Relaxed crystal structures

GaAl3As4 (P63mc), relaxed in HSE06:
{"group": "P6_3mc", "cell": {"a": 8.02, "c": 6.594}, "sites": [["Ga", "2b", "1/3", "2/3", 0], ["Al", "6c", 0.8333, 0.1667, -0.001], ["As", "2b", "1/3", "2/3", 0.3746], ["As", "6c", 0.8335, 0.1665, 0.3733]]}

GaAl4As3P2 (Cmc21), relaxed in HSE06:
{"group": "Cmc2_1", "cell": {"a": 19.765, "b": 6.844, "c": 6.485}, "sites": [["Ga", "4a", 0, 0.3273, 0], ["Al", "8b", 0.1001, 0.8407, 0.0107], ["Al", "8b", 0.1967, 0.3289, -0.0014], ["As", "4a", 0, 0.3316, 0.3803], ["P", "8b", 0.0987, 0.836, 0.3786], ["As", "8b", 0.1996, 0.3318, 0.3775]]}

GaAl3As2P2 (C2), relaxed in HSE06:
{"group": "C2", "cell": {"a": 12.463, "b": 5.577, "c": 5.577, "beta": 116.6}, "sites": [["Ga", "2a", 0, 0.013, 0], ["Al", "2b", 0, 0.4902, 0.5], ["Al", "4c", 0.25, 0.5018, 0.238], ["P", "4c", 0.1251, 0.252, 0.8748], ["As", "4c", 0.1254, 0.7513, 0.3757]]}

GaAl2As2P (Cmc21), relaxed in HSE06:
{"group": "Cmc2_1", "cell": {"a": 11.869, "b": 6.853, "c": 6.512}, "sites": [["Ga", "4a", 0, 0.3415, 0.011], ["Al", "8b", 0.1625, 0.829, -0.0018], ["P", "4a", 0, 0.336, 0.3778], ["As", "8b", 0.1654, 0.8322, 0.3762]]}

GaAl4As3P2 (P21), relaxed in HSE06:
{"group": "P2_1", "cell": {"a": 6.836, "b": 6.487, "c": 10.459, "beta": 109.07}, "sites": [["Ga", "2a", 0.9402, 0.0107, 0.1999], ["Al", "2a", 0.3269, -0.0022, 0.0001], ["Al", "2a", 0.741, 0.0103, 0.8002], ["Al", "2a", 0.5252, -0.0015, 0.3934], ["Al", "2a", 0.1323, -0.0018, 0.6064], ["As", "2a", 0.332, 0.3781, 0.0003], ["As", "2a", 0.5309, 0.3771, 0.399], ["As", "2a", 0.1326, 0.3769, 0.6008], ["P", "2a", 0.9342, 0.3788, 0.1975], ["P", "2a", 0.7371, 0.3781, 0.8026]]}

Ga2Al8As5P5 (P1), relaxed in HSE06:
{"group": "P1", "cell": {"a": 6.811, "b": 6.463, "c": 10.42, "alpha": 90.01, "beta": 109.08, "gamma": 90}, "sites": [["Ga", "1a", 0.9402, 0.0107, 0.1999], ["Ga", "1a", 0.0589, 0.5112, 0.7936], ["Al", "1a", 0.3246, 0.9981, -0.0064], ["Al", "1a", 0.6731, 0.4983, 0.9951], ["Al", "1a", 0.7394, 0.0105, 0.795], ["Al", "1a", 0.2592, 0.5107, 0.1947], ["Al", "1a", 0.5343, 0.9978, 0.3878], ["Al", "1a", 0.4742, 0.4989, 0.6004], ["Al", "1a", 0.1256, 0.9978, 0.5944], ["Al", "1a", 0.8677, 0.511, 0.3881], ["As", "1a", 0.3309, 0.3789, -0.0057], ["As", "1a", 0.6691, 0.8793, 0.9967], ["As", "1a", 0.534, 0.3783, 0.3934], ["As", "1a", 0.4677, 0.8786, 0.5936], ["As", "1a", 0.1304, 0.3784, 0.5932], ["P", "1a", 0.8675, 0.8796, 0.3932], ["P", "1a", 0.9339, 0.3805, 0.1938], ["P", "1a", 0.0641, 0.88, 0.7939], ["P", "1a", 0.7362, 0.3788, 0.7971], ["P", "1a", 0.2636, 0.8795, 0.1933]]}

GaAs3O6 (P-62c), relaxed in HSE06:
{"group": "P-62c", "cell": {"a": 9.444, "c": 5.335}, "sites": [["Ga", "2a", 0, 0, 0], ["As", "6h", 0.3829, 0.1281, 0.25], ["O", "6h", 0.1781, 0.088, 0.25], ["O", "6g", 0.3739, 0, 0]]}

GaAs3O6 (P31c), relaxed in HSE06:
{"group": "P31c", "cell": {"a": 9.586, "c": 5.201}, "sites": [["Ga", "2a", 0, 0, 0], ["As", "6c", 0.3762, 0.1227, 0.2629], ["O", "6c", 0.1773, 0.0904, 0.2506], ["O", "6c", 0.3867, 0.0506, 0.9539]]}

Ga2Al8As5P5 (P-4m2), relaxed in HSE06:
{"group": "P-4m2", "cell": {"a": 3.951, "c": 27.792}, "sites": [["As", "1a", 0, 0, 0], ["Ga", "2g", 0, 0.5, 0.0517], ["As", "2f", 0.5, 0.5, 0.1036], ["Al", "2g", 0, 0.5, 0.8448], ["P", "2e", 0, 0, 0.2035], ["Al", "2g", 0, 0.5, 0.2517], ["P", "2f", 0.5, 0.5, 0.2999], ["Al", "2g", 0, 0.5, 0.6518], ["As", "2e", 0, 0, 0.3999], ["Al", "2g", 0, 0.5, 0.4517], ["P", "1c", 0.5, 0.5, 0.5]]}

Ga2Al8As5P5 (C2), relaxed in HSE06:
{"group": "C2", "cell": {"a": 12.471, "b": 5.577, "c": 12.47, "beta": 90.05}, "sites": [["As", "2a", 0, 0, 0], ["As", "4c", 0.8006, 0.4986, 0.1042], ["As", "4c", 0.6006, -0.0009, 0.2059], ["P", "4c", 0.4008, 0.5006, 0.306], ["P", "4c", 0.2006, 0.0013, 0.404], ["P", "2b", 0, 0.5014, 0.5], ["Ga", "4c", 0.15, 0.7444, 0.0508], ["Al", "4c", 0.95, 0.241, 0.1563], ["Al", "4c", 0.7532, 0.7503, 0.2585], ["Al", "4c", 0.5501, 0.2586, 0.356], ["Al", "4c", 0.3501, 0.7553, 0.4511]]}
